Relaxed structures: Cmcm SnSe(010) on Cmce Ba2PdF6(100)

2 cells of SnSe(010) on 1 of Ba2PdF6(100), with [10-1] along [001]; the film is strained by +2.7% and +2.0% in the plane and −0.8% along its normal. The learned potential PET-MAD placed the film on the substrate, for up to three pairs of terminations. DFT then relaxed up to 6 Å on each side of the interface, with the rest of the substrate held and the rest of the film rigid, and the same atoms of each slab alone.

The interface (12 Ba, 36 F, 6 Pd, 16 Se and 16 Sn atoms), relaxed in r2SCAN+rVV10:
86
Lattice="6.1398 0 0 0 6.141 0 0 0 61.44" pbc="T T F"
F 1.495 1.486 6.826
F 4.655 4.646 6.831
Ba 0.005 3.067 8.05
Ba 3.072 6.137 8.049
F 5.14 1 9.395
F 1.003 5.144 9.39
F 2.086 2.078 9.453
F 4.071 4.059 9.459
Pd 0.001 0 10.804
Pd 3.074 3.067 10.834
F 5.154 0.982 12.219
F 2.084 2.089 12.219
F 4.056 4.052 12.219
F 0.986 5.159 12.219
Ba 3.07 0 13.548
Ba 0 3.071 13.548
F 1.535 1.502 15.078
F 4.605 1.568 15.078
F 1.535 4.573 15.078
F 4.605 4.639 15.078
Ba 0 0 16.607
Ba 3.07 3.071 16.607
F 4.056 0.982 17.937
F 0.986 2.089 17.937
F 5.154 4.052 17.937
F 2.084 5.159 17.937
Pd 3.07 0 19.34
Pd 0 3.071 19.34
F 4.056 0.982 20.744
F 0.986 2.089 20.744
F 5.154 4.052 20.744
F 2.084 5.159 20.744
Ba 0 0 22.073
Ba 3.07 3.071 22.073
F 1.535 1.502 23.603
F 4.605 1.568 23.603
F 1.535 4.573 23.603
F 4.605 4.639 23.603
Ba 3.07 0 25.132
Ba 0 3.071 25.132
F 2.283 2.286 26.235
F 5.152 1.006 26.494
F 0.994 5.171 26.494
F 4.217 4.216 26.631
Pd 3.098 3.113 27.828
Pd 0.03 0.045 27.912
F 1.955 1.985 28.98
F 5.185 1.112 29.325
F 1.094 5.204 29.327
F 3.919 3.946 29.434
Ba 3.135 0.115 30.532
Ba 0.083 3.162 30.535
F 5.245 5.28 31.608
F 2.196 2.227 31.694
Sn 2.549 2.62 34.033
Se 5.781 2.84 34.033
Sn 5.62 5.683 34.002
Se 2.731 5.896 34.047
Sn 2.487 5.602 36.844
Se 5.825 5.877 36.81
Sn 5.854 2.516 36.851
Se 2.488 2.829 36.869
Sn 3.973 1.364 39.934
Sn 0.903 4.435 39.934
Se 0.906 1.366 40.131
Se 3.976 4.436 40.131
Se 3.977 1.367 42.62
Se 0.907 4.437 42.62
Sn 0.902 1.368 42.818
Sn 3.972 4.439 42.818
Sn 2.438 2.899 45.759
Sn 5.508 5.97 45.759
Se 5.511 2.901 45.956
Se 2.441 5.972 45.956
Se 2.442 2.902 48.444
Se 5.512 5.972 48.444
Sn 5.507 2.903 48.642
Sn 2.438 5.974 48.642
Sn 3.824 1.305 51.636
Sn 0.754 4.375 51.636
Se 1.01 1.521 51.875
Se 4.079 4.591 51.875
Se 4.091 1.52 54.319
Se 1.021 4.59 54.319
Sn 0.805 1.296 54.56
Sn 3.875 4.367 54.56

The strained slab of Cmcm SnSe(010) alone (16 Se and 16 Sn atoms), relaxed in r2SCAN+rVV10:
32
Lattice="6.1398 0 0 0 6.141 0 0 0 33.6" pbc="T T F"
Sn 2.454 2.7 6.564
Sn 5.298 5.767 6.555
Se 5.239 2.979 6.808
Se 2.509 6.046 6.795
Se 2.183 2.974 9.241
Se 5.563 6.046 9.231
Sn 5.535 2.688 9.491
Sn 2.23 5.768 9.477
Sn 3.755 1.426 12.457
Sn 0.685 4.497 12.457
Se 0.688 1.428 12.653
Se 3.758 4.499 12.653
Se 3.759 1.429 15.142
Se 0.689 4.499 15.142
Sn 0.684 1.43 15.34
Sn 3.754 4.501 15.34
Sn 2.22 2.961 18.281
Sn 5.29 6.032 18.281
Se 5.293 2.963 18.478
Se 2.223 6.034 18.478
Se 2.224 2.964 20.967
Se 5.293 6.035 20.967
Sn 5.289 2.966 21.164
Sn 2.219 6.036 21.164
Sn 3.605 1.367 24.159
Sn 0.535 4.437 24.159
Se 0.791 1.583 24.398
Se 3.861 4.654 24.398
Se 3.873 1.582 26.841
Se 0.803 4.652 26.841
Sn 0.587 1.359 27.083
Sn 3.657 4.429 27.083
